Relaxed structures: Pm-3m PrB6(111) on P63/mmc Ti(0001)

1 cell of PrB6(111) on 4 of Ti(0001), with [01-1] along [11-20]; the film is strained by +0.2% and +0.2% in the plane and −0.2% along its normal. The learned potential PET-MAD placed the film on the substrate, for up to three pairs of terminations. DFT then relaxed up to 6 Å on each side of the interface, with the rest of the substrate held and the rest of the film rigid, and the same atoms of each slab alone.

The interface (30 B, 5 Pr and 20 Ti atoms), relaxed in r2SCAN+rVV10:
55
Lattice="5.86 0 0 -2.93 5.0749 0 0 0 34.56" pbc="T T F"
Ti 1.456 0.847 6.521
Ti 4.386 0.847 6.521
Ti -0.009 3.385 6.521
Ti 2.921 3.385 6.521
Ti 0 1.69 8.692
Ti 2.93 1.69 8.692
Ti -1.465 4.228 8.692
Ti 1.465 4.228 8.692
Ti 1.465 0.846 11.052
Ti 4.395 0.846 11.052
Ti 0 3.383 11.052
Ti 2.93 3.383 11.052
Ti 1.464 4.229 13.234
Ti 0.039 1.668 13.4
Ti 2.89 1.667 13.398
Ti -1.464 4.275 13.398
Ti 4.4 0.783 15.523
Ti 0.056 3.409 15.523
Ti 2.88 3.412 15.52
Ti 1.473 0.841 16.409
B 1.47 3.182 17.448
B 0.567 4.746 17.448
B 2.373 4.748 17.448
Pr -1.458 2.533 18.258
B 0.565 0.318 18.561
B 2.375 0.319 18.56
B 1.472 1.887 18.561
B 0.595 1.349 20.002
B 2.352 1.346 20.002
B -1.459 4.901 20.001
Pr 1.472 4.224 20.311
B -0.573 2.024 20.976
B 3.524 2.018 20.974
B -1.457 3.55 20.973
B 4.409 1.516 22.401
B -0.578 3.042 22.4
B 3.526 3.033 22.4
Pr 1.477 0.838 22.85
B 4.417 0.157 23.361
B 0.596 3.724 23.36
B 2.348 3.708 23.36
B 1.47 3.205 24.802
B 0.598 4.732 24.801
B 2.357 4.725 24.804
Pr -1.447 2.529 25.222
B 0.609 0.335 25.778
B 2.345 0.341 25.775
B 1.473 1.839 25.776
B 0.618 1.333 27.262
B 2.338 1.337 27.257
B -1.452 4.92 27.258
Pr 1.475 4.213 27.581
B -0.646 2.066 27.99
B 3.603 2.065 27.987
B -1.449 3.462 27.992

The strained slab of Pm-3m PrB6(111) alone (30 B and 5 Pr atoms), relaxed in r2SCAN+rVV10:
35
Lattice="5.86 0 0 -2.93 5.0749 0 0 0 24" pbc="T T F"
B 1.464 3.293 6.886
B 0.653 4.694 6.884
B 2.272 4.696 6.886
Pr -1.462 2.533 7.379
B 0.591 0.341 7.663
B 2.333 0.341 7.66
B 1.465 1.851 7.663
B 2.346 1.349 9.12
B 0.588 1.352 9.12
B -1.466 4.903 9.119
Pr 1.47 4.225 9.666
B -0.578 2.026 10.097
B 3.515 2.019 10.098
B -1.463 3.556 10.098
B 4.404 1.515 11.53
B -0.581 3.046 11.529
B 3.52 3.036 11.53
Pr 1.473 0.84 11.984
B 4.412 0.159 12.495
B 0.591 3.725 12.495
B 2.344 3.71 12.494
B 1.466 3.207 13.937
B 0.593 4.734 13.936
B 2.353 4.726 13.938
Pr -1.452 2.53 14.356
B 0.605 0.336 14.913
B 2.341 0.342 14.91
B 1.469 1.841 14.911
B 0.614 1.335 16.396
B 2.334 1.339 16.391
B -1.456 4.922 16.392
Pr 1.471 4.215 16.715
B -0.651 2.068 17.124
B 3.598 2.067 17.121
B -1.454 3.464 17.127
